Relaxed structures: Pm-3m SrZrO3(100) on P4/nmm SnO(001)

4 cells of SrZrO3(100) on 5 of SnO(001), with [001] along [120]; the film is strained by +2.5% and +2.5% in the plane and −0.9% along its normal. The learned potential PET-MAD placed the film on the substrate, for up to three pairs of terminations. DFT then relaxed up to 6 Å on each side of the interface, with the rest of the substrate held and the rest of the film rigid, and the same atoms of each slab alone.

The interface (110 O, 50 Sn, 20 Sr and 20 Zr atoms), relaxed in r2SCAN+rVV10:
200
Lattice="3.7972 7.5945 0 -7.5945 3.7972 0 0 0 57.6" pbc="T T F"
Sn -3.802 1.901 7.238
Sn -0.005 1.901 7.238
Sn -3.802 5.698 7.238
Sn -0.005 5.698 7.238
Sn -3.802 9.496 7.238
O -0.006 0.004 8.4
O -1.905 1.902 8.4
O -3.803 3.801 8.4
O -0.006 3.801 8.4
O -5.702 5.699 8.4
O -1.905 5.699 8.4
O 1.892 5.699 8.4
O -3.803 7.598 8.4
O -0.006 7.598 8.4
O -1.905 9.496 8.4
Sn -5.7 3.8 9.552
Sn -1.903 3.8 9.552
Sn 1.894 3.8 9.552
Sn -1.903 7.598 9.552
Sn 1.894 7.598 9.552
Sn -3.797 1.899 12.143
Sn 0 1.899 12.143
Sn -3.797 5.696 12.143
Sn 0 5.696 12.143
Sn -3.797 9.493 12.143
O 0 0 13.295
O -1.899 1.899 13.295
O -3.797 3.797 13.295
O 0 3.797 13.295
O -5.696 5.696 13.295
O -1.899 5.696 13.295
O 1.899 5.696 13.295
O -3.797 7.594 13.295
O 0 7.594 13.295
O -1.899 9.493 13.295
Sn -5.696 3.797 14.447
Sn -1.899 3.797 14.447
Sn 1.899 3.797 14.447
Sn -1.899 7.594 14.447
Sn 1.899 7.594 14.447
Sn -3.797 1.899 16.914
Sn 0 1.899 16.914
Sn -3.797 5.696 16.914
Sn 0 5.696 16.914
Sn -3.797 9.493 16.914
O 0 0 18.066
O -1.899 1.899 18.066
O -3.797 3.797 18.066
O 0 3.797 18.066
O -5.696 5.696 18.066
O -1.899 5.696 18.066
O 1.899 5.696 18.066
O -3.797 7.594 18.066
O 0 7.594 18.066
O -1.899 9.493 18.066
Sn -5.696 3.797 19.217
Sn -1.899 3.797 19.217
Sn 1.899 3.797 19.217
Sn -1.899 7.594 19.217
Sn 1.899 7.594 19.217
Sn -3.797 1.899 21.685
Sn 0 1.899 21.685
Sn -3.797 5.696 21.685
Sn 0 5.696 21.685
Sn -3.797 9.493 21.685
O 0 0 22.836
O -1.899 1.899 22.836
O -3.797 3.797 22.836
O 0 3.797 22.836
O -5.696 5.696 22.836
O -1.899 5.696 22.836
O 1.899 5.696 22.836
O -3.797 7.594 22.836
O 0 7.594 22.836
O -1.899 9.493 22.836
Sn -5.696 3.797 23.988
Sn -1.899 3.797 23.988
Sn 1.899 3.797 23.988
Sn -1.899 7.594 23.988
Sn 1.899 7.594 23.988
Sn 0.01 1.899 26.496
Sn -3.84 9.48 26.543
Sn -3.807 1.941 26.558
Sn -3.785 5.644 26.565
Sn 0.045 5.71 26.568
O -3.833 7.546 27.644
O 3.708 7.61 27.646
O -1.948 9.517 27.643
O -1.871 1.992 27.651
O 0.105 3.781 27.666
O -5.707 5.598 27.681
O -1.852 5.665 27.679
O 0.028 7.645 27.68
O 1.902 5.703 27.842
O -3.797 3.786 27.854
Sn -5.766 3.754 28.837
Sn -1.831 3.813 28.843
Sn -5.661 7.532 28.829
Sn 1.885 7.665 28.835
Sn -1.897 7.596 28.919
O -2.883 5.648 31.71
O 0.042 6.598 31.667
O -0.861 9.541 31.729
O -3.77 8.581 31.946
Zr -0.976 4.8 31.951
Zr -4.735 6.692 31.968
Zr 0.93 8.532 31.957
Zr -2.81 10.462 31.973
O -5.718 4.814 32.107
O -1.868 2.811 32.239
O 0.955 3.826 32.241
O 2.903 7.576 32.226
Sr 0.009 1.919 33.737
Sr -3.815 3.863 33.717
Sr 1.833 5.753 33.794
O -1.064 5.13 33.875
O -4.41 6.588 33.891
Sr -1.946 7.647 33.88
O 0.64 8.305 33.876
O -2.511 10.279 33.891
O -2.19 3.003 35.826
O 0.813 3.501 35.824
O 3.03 7.913 35.83
O -5.366 4.61 35.934
Zr -0.944 4.79 35.931
Zr -4.73 6.659 35.934
Zr 0.934 8.552 35.929
O -4.106 8.729 35.9
Zr -2.832 10.46 35.932
O 0.378 6.464 36.034
O -2.659 6.043 36.067
O -1.09 9.156 36.054
Sr 0.02 1.909 37.952
Sr -3.777 3.808 37.952
O -0.929 4.757 37.952
Sr 1.919 5.706 37.952
O -4.726 6.655 37.952
Sr -1.878 7.605 37.952
O 0.969 8.554 37.952
O -2.828 10.453 37.952
O -1.878 2.858 40.005
O 0.969 3.808 40.005
O -5.676 4.757 40.005
Zr -0.929 4.757 40.005
O -2.828 5.706 40.005
Zr -4.726 6.655 40.005
O 0.02 6.655 40.005
O 2.868 7.605 40.005
O -3.777 8.554 40.005
Zr 0.969 8.554 40.005
O -0.929 9.503 40.005
Zr -2.828 10.453 40.005
Sr 0.02 1.909 42.057
Sr -3.777 3.808 42.057
O -0.929 4.757 42.057
Sr 1.919 5.706 42.057
O -4.726 6.655 42.057
Sr -1.878 7.605 42.057
O 0.969 8.554 42.057
O -2.828 10.453 42.057
O -1.878 2.858 44.109
O 0.969 3.808 44.109
O -5.676 4.757 44.109
Zr -0.929 4.757 44.109
O -2.828 5.706 44.109
Zr -4.726 6.655 44.109
O 0.02 6.655 44.109
O 2.868 7.605 44.109
O -3.777 8.554 44.109
Zr 0.969 8.554 44.109
O -0.929 9.503 44.109
Zr -2.828 10.453 44.109
Sr 0.114 2.151 46.097
Sr -3.683 4.049 46.097
O -1.005 4.57 46.147
Sr 2.013 5.948 46.097
O -4.802 6.469 46.147
Sr -1.784 7.846 46.097
O 0.894 8.367 46.147
O -2.903 10.266 46.147
O -1.869 2.807 48.157
O 0.953 3.742 48.173
O -5.666 4.705 48.157
Zr -0.894 4.81 48.227
O -2.845 5.641 48.173
O 0.03 6.604 48.157
Zr -4.692 6.709 48.227
O 2.851 7.539 48.173
O -3.768 8.502 48.157
Zr 1.004 8.607 48.227
O -0.946 9.438 48.173
Zr -2.793 10.506 48.227
Sr 0.163 2.188 49.937
Sr -3.634 4.086 49.937
Sr 2.062 5.985 49.937
Sr -1.736 7.883 49.937
O -1.073 4.451 50.216
O -4.87 6.349 50.216
O 0.826 8.248 50.216
O -2.971 10.147 50.216

The strained slab of Pm-3m SrZrO3(100) alone (60 O, 20 Sr and 20 Zr atoms), relaxed in r2SCAN+rVV10:
100
Lattice="3.7972 7.5945 0 -7.5945 3.7972 0 0 0 32" pbc="T T F"
O -1.857 2.846 6.759
O -3.759 8.544 6.757
O 0.977 3.824 7.024
Zr -0.943 4.732 6.98
O -2.837 5.689 7.01
Zr -4.712 6.682 6.98
O 2.859 7.588 7.02
Zr 0.983 8.58 6.98
O -0.921 9.52 7.014
Zr -2.84 10.426 6.981
O -5.693 4.765 7.175
O 0.004 6.663 7.174
Sr -0.026 1.933 8.747
Sr -3.729 3.785 8.752
Sr 1.969 5.682 8.752
Sr -1.92 7.626 8.754
O -1.075 4.492 8.894
O -4.586 6.926 8.894
O 1.097 8.828 8.894
O -2.963 10.181 8.894
O -5.353 4.595 10.832
O 0.343 6.494 10.83
O 0.81 3.472 10.932
O -2.654 6.037 10.938
O 3.041 7.934 10.934
O -1.09 9.167 10.937
Zr -0.941 4.749 10.95
Zr -4.726 6.671 10.95
Zr 0.97 8.57 10.95
Zr -2.839 10.445 10.95
O -2.221 3.03 11.076
O -4.121 8.726 11.075
Sr 0.026 1.907 12.967
Sr -3.771 3.805 12.967
O -0.923 4.754 12.967
Sr 1.924 5.704 12.967
O -4.721 6.653 12.967
Sr -1.873 7.602 12.967
O 0.975 8.552 12.967
O -2.822 10.45 12.967
O -1.873 2.856 15.02
O 0.975 3.805 15.02
O -5.67 4.754 15.02
Zr -0.923 4.754 15.02
O -2.822 5.704 15.02
Zr -4.721 6.653 15.02
O 0.026 6.653 15.02
O 2.874 7.602 15.02
O -3.771 8.552 15.02
Zr 0.975 8.552 15.02
O -0.923 9.501 15.02
Zr -2.822 10.45 15.02
Sr 0.026 1.907 17.072
Sr -3.771 3.805 17.072
O -0.923 4.754 17.072
Sr 1.924 5.704 17.072
O -4.721 6.653 17.072
Sr -1.873 7.602 17.072
O 0.975 8.552 17.072
O -2.822 10.45 17.072
O -1.873 2.856 19.124
O 0.975 3.805 19.124
O -5.67 4.754 19.124
Zr -0.923 4.754 19.124
O -2.822 5.704 19.124
Zr -4.721 6.653 19.124
O 0.026 6.653 19.124
O 2.874 7.602 19.124
O -3.771 8.552 19.124
Zr 0.975 8.552 19.124
O -0.923 9.501 19.124
Zr -2.822 10.45 19.124
Sr 0.12 2.148 21.112
Sr -3.677 4.047 21.112
Sr 2.018 5.945 21.112
Sr -1.779 7.844 21.112
O -0.999 4.568 21.162
O -4.796 6.466 21.162
O 0.9 8.365 21.162
O -2.898 10.264 21.162
O -1.863 2.804 23.172
O 0.959 3.74 23.188
O -5.66 4.703 23.172
Zr -0.889 4.808 23.242
O -2.839 5.638 23.188
O 0.035 6.601 23.172
Zr -4.686 6.707 23.242
O 2.857 7.537 23.188
O -3.762 8.5 23.172
Zr 1.01 8.605 23.242
O -0.94 9.435 23.188
Zr -2.787 10.504 23.242
Sr 0.169 2.185 24.952
Sr -3.628 4.084 24.952
Sr 2.067 5.982 24.952
Sr -1.73 7.881 24.952
O -1.067 4.448 25.23
O -4.864 6.347 25.23
O 0.832 8.246 25.23
O -2.965 10.144 25.23

The interface (110 O, 50 Sn, 20 Sr and 20 Zr atoms), relaxed in r2SCAN+rVV10:
200
Lattice="3.7972 7.5945 0 -7.5945 3.7972 0 0 0 57.6" pbc="T T F"
Sn -3.802 1.901 7.285
Sn -0.005 1.901 7.285
Sn -3.802 5.698 7.285
Sn -0.005 5.698 7.285
Sn -3.802 9.496 7.285
O -0.006 0.004 8.447
O -1.905 1.902 8.447
O -3.803 3.801 8.447
O -0.006 3.801 8.447
O -5.702 5.699 8.447
O -1.905 5.699 8.447
O 1.892 5.699 8.447
O -3.803 7.598 8.447
O -0.006 7.598 8.447
O -1.905 9.496 8.447
Sn -5.7 3.8 9.599
Sn -1.903 3.8 9.599
Sn 1.894 3.8 9.599
Sn -1.903 7.598 9.599
Sn 1.894 7.598 9.599
Sn -3.797 1.899 12.191
Sn 0 1.899 12.191
Sn -3.797 5.696 12.191
Sn 0 5.696 12.191
Sn -3.797 9.493 12.191
O 0 0 13.342
O -1.899 1.899 13.342
O -3.797 3.797 13.342
O 0 3.797 13.342
O -5.696 5.696 13.342
O -1.899 5.696 13.342
O 1.899 5.696 13.342
O -3.797 7.594 13.342
O 0 7.594 13.342
O -1.899 9.493 13.342
Sn -5.696 3.797 14.494
Sn -1.899 3.797 14.494
Sn 1.899 3.797 14.494
Sn -1.899 7.594 14.494
Sn 1.899 7.594 14.494
Sn -3.797 1.899 16.961
Sn 0 1.899 16.961
Sn -3.797 5.696 16.961
Sn 0 5.696 16.961
Sn -3.797 9.493 16.961
O 0 0 18.113
O -1.899 1.899 18.113
O -3.797 3.797 18.113
O 0 3.797 18.113
O -5.696 5.696 18.113
O -1.899 5.696 18.113
O 1.899 5.696 18.113
O -3.797 7.594 18.113
O 0 7.594 18.113
O -1.899 9.493 18.113
Sn -5.696 3.797 19.265
Sn -1.899 3.797 19.265
Sn 1.899 3.797 19.265
Sn -1.899 7.594 19.265
Sn 1.899 7.594 19.265
Sn -3.797 1.899 21.732
Sn 0 1.899 21.732
Sn -3.797 5.696 21.732
Sn 0 5.696 21.732
Sn -3.797 9.493 21.732
O 0 0 22.884
O -1.899 1.899 22.884
O -3.797 3.797 22.884
O 0 3.797 22.884
O -5.696 5.696 22.884
O -1.899 5.696 22.884
O 1.899 5.696 22.884
O -3.797 7.594 22.884
O 0 7.594 22.884
O -1.899 9.493 22.884
Sn -5.696 3.797 24.035
Sn -1.899 3.797 24.035
Sn 1.899 3.797 24.035
Sn -1.899 7.594 24.035
Sn 1.899 7.594 24.035
Sn -0.036 5.668 26.53
Sn -0.003 9.466 26.532
Sn -0.005 1.867 26.58
Sn -3.81 5.713 26.573
Sn -3.785 9.48 26.578
O -3.786 3.788 27.629
O 1.873 5.665 27.632
O -1.915 1.818 27.713
O -0.067 3.776 27.678
O -5.698 5.714 27.733
O -1.927 5.706 27.744
O -0.024 7.557 27.677
O -1.87 9.485 27.72
O -3.801 7.616 27.783
O -3.768 11.359 27.771
Sn 1.864 7.547 28.848
Sn -5.664 3.777 28.883
Sn -1.932 3.769 28.857
Sn 1.867 3.816 28.881
Sn -1.878 7.58 28.858
O -2.394 1.427 32.006
O -1.283 4.968 32.017
O -4.257 7.03 32.011
O -3.279 10.579 32.012
Sr -0.245 2.672 32.225
Sr -3.739 4.59 32.23
Sr 1.875 6.516 32.24
Sr -2.14 8.322 32.266
O -4.635 2.72 33.752
O 1.082 4.609 33.758
O -6.068 5.414 33.782
O -0.345 7.327 33.826
Zr -2.887 1.552 33.965
Zr -6.738 3.439 33.954
Zr -1.023 5.346 33.986
Zr -4.785 7.223 33.958
O -1.609 3.194 34.221
O -3.031 5.848 34.274
O 2.645 7.763 34.263
O -3.524 8.866 34.252
O -6.402 3.365 36.014
O -0.665 5.253 36.026
O -5.05 7.092 36.02
O 0.645 9.057 36.025
Sr 0.044 2.525 36.108
Sr -3.924 4.255 36.113
Sr 1.804 6.139 36.103
Sr -1.852 8.239 36.113
O -0.974 0.512 38.063
Zr -2.873 1.461 38.063
O -4.771 2.411 38.063
Zr -6.67 3.36 38.063
O -1.923 3.36 38.063
O 0.925 4.309 38.063
O -5.721 5.258 38.063
Zr -0.974 5.258 38.063
O -2.872 6.208 38.063
Zr -4.771 7.157 38.063
O -0.025 7.157 38.063
O -3.822 9.056 38.063
O -2.873 1.461 40.115
Sr -0.025 2.411 40.115
O -6.67 3.36 40.115
Sr -3.822 4.309 40.115
O -0.974 5.258 40.115
Sr 1.874 6.208 40.115
O -4.771 7.157 40.115
Sr -1.923 8.106 40.115
O -0.974 0.512 42.168
Zr -2.873 1.461 42.168
O -4.771 2.411 42.168
Zr -6.67 3.36 42.168
O -1.923 3.36 42.168
O 0.925 4.309 42.168
O -5.721 5.258 42.168
Zr -0.974 5.258 42.168
O -2.872 6.208 42.168
Zr -4.771 7.157 42.168
O -0.025 7.157 42.168
O -3.822 9.056 42.168
O -2.873 1.461 44.22
Sr -0.025 2.411 44.22
O -6.67 3.36 44.22
Sr -3.822 4.309 44.22
O -0.974 5.258 44.22
Sr 1.874 6.208 44.22
O -4.771 7.157 44.22
Sr -1.923 8.106 44.22
O -0.974 0.507 46.241
Zr -2.877 1.459 46.236
O -4.772 2.405 46.241
Zr -6.674 3.358 46.236
O -1.917 3.354 46.24
O 0.924 4.304 46.241
O -5.714 5.253 46.24
Zr -0.978 5.256 46.236
O -2.873 6.203 46.241
Zr -4.775 7.155 46.236
O -0.018 7.152 46.24
O -3.815 9.05 46.24
O -2.863 1.46 48.318
O -6.66 3.358 48.318
O -0.964 5.257 48.318
O -4.761 7.155 48.318
Sr -0.044 2.411 48.475
Sr -3.841 4.31 48.475
Sr 1.855 6.208 48.475
Sr -1.942 8.107 48.475
O -0.974 0.508 50.22
Zr -2.883 1.459 50.239
O -4.772 2.407 50.22
Zr -6.68 3.358 50.239
O -1.922 3.357 50.221
O 0.924 4.306 50.22
O -5.72 5.256 50.221
Zr -0.984 5.256 50.239
O -2.873 6.204 50.22
Zr -4.781 7.155 50.239
O -0.024 7.154 50.221
O -3.821 9.053 50.221

The strained slab of Pm-3m SrZrO3(100) alone (60 O, 20 Sr and 20 Zr atoms), relaxed in r2SCAN+rVV10:
100
Lattice="3.7972 7.5945 0 -7.5945 3.7972 0 0 0 32" pbc="T T F"
O -2.392 1.331 6.889
O -1.351 4.868 6.894
O -4.29 7.026 6.89
O -3.252 10.564 6.894
Sr -0.285 2.607 7.102
Sr -3.787 4.583 7.104
Sr 1.907 6.483 7.104
Sr -2.184 8.303 7.103
O -4.636 2.692 8.624
O 1.061 4.59 8.625
O -6.085 5.387 8.669
O -0.389 7.285 8.668
Zr -2.91 1.504 8.833
Zr -6.744 3.406 8.841
Zr -1.047 5.304 8.841
Zr -4.809 7.199 8.833
O -1.621 3.131 9.107
O -3.061 5.802 9.137
O 2.634 7.701 9.138
O -3.52 8.827 9.106
O -6.399 3.312 10.893
O -0.702 5.21 10.893
O -5.065 7.078 10.897
O 0.63 8.977 10.897
Sr 0.024 2.507 10.983
Sr -3.928 4.22 10.982
Sr 1.769 6.118 10.982
Sr -1.876 8.203 10.983
O -1.94 3.323 12.937
O 0.908 4.272 12.937
O -5.738 5.222 12.937
Zr -0.991 5.222 12.937
O -2.89 6.171 12.937
Zr -4.788 7.12 12.937
O -0.042 7.12 12.937
O 2.806 8.07 12.937
O -3.839 9.019 12.937
Zr 0.908 9.019 12.937
O -0.991 9.968 12.937
Zr -2.89 10.918 12.937
Sr -0.042 2.374 14.99
Sr -3.839 4.272 14.99
O -0.991 5.222 14.99
Sr 1.857 6.171 14.99
O -4.788 7.12 14.99
Sr -1.94 8.07 14.99
O 0.908 9.019 14.99
O -2.89 10.918 14.99
O -1.94 3.323 17.042
O 0.908 4.272 17.042
O -5.738 5.222 17.042
Zr -0.991 5.222 17.042
O -2.89 6.171 17.042
Zr -4.788 7.12 17.042
O -0.042 7.12 17.042
O 2.806 8.07 17.042
O -3.839 9.019 17.042
Zr 0.908 9.019 17.042
O -0.991 9.968 17.042
Zr -2.89 10.918 17.042
Sr -0.042 2.374 19.094
Sr -3.839 4.272 19.094
O -0.991 5.222 19.094
Sr 1.857 6.171 19.094
O -4.788 7.12 19.094
Sr -1.94 8.07 19.094
O 0.908 9.019 19.094
O -2.89 10.918 19.094
O -1.934 3.318 21.114
O 0.907 4.267 21.115
O -5.731 5.216 21.114
Zr -0.995 5.22 21.11
O -2.89 6.166 21.115
Zr -4.793 7.118 21.11
O -0.035 7.115 21.114
O 2.806 8.065 21.115
O -3.832 9.014 21.114
Zr 0.903 9.017 21.11
O -0.991 9.963 21.115
Zr -2.894 10.915 21.11
O -0.981 5.22 23.192
O -4.778 7.119 23.192
O 0.918 9.017 23.192
O -2.88 10.916 23.192
Sr -0.061 2.374 23.35
Sr -3.858 4.273 23.35
Sr 1.838 6.172 23.35
Sr -1.959 8.07 23.35
O -1.939 3.321 25.095
O 0.907 4.269 25.094
O -5.737 5.219 25.095
Zr -1.001 5.22 25.113
O -2.89 6.168 25.094
Zr -4.798 7.118 25.113
O -0.041 7.118 25.095
O 2.806 8.066 25.094
O -3.838 9.016 25.095
Zr 0.898 9.017 25.113
O -0.992 9.965 25.094
Zr -2.9 10.916 25.113
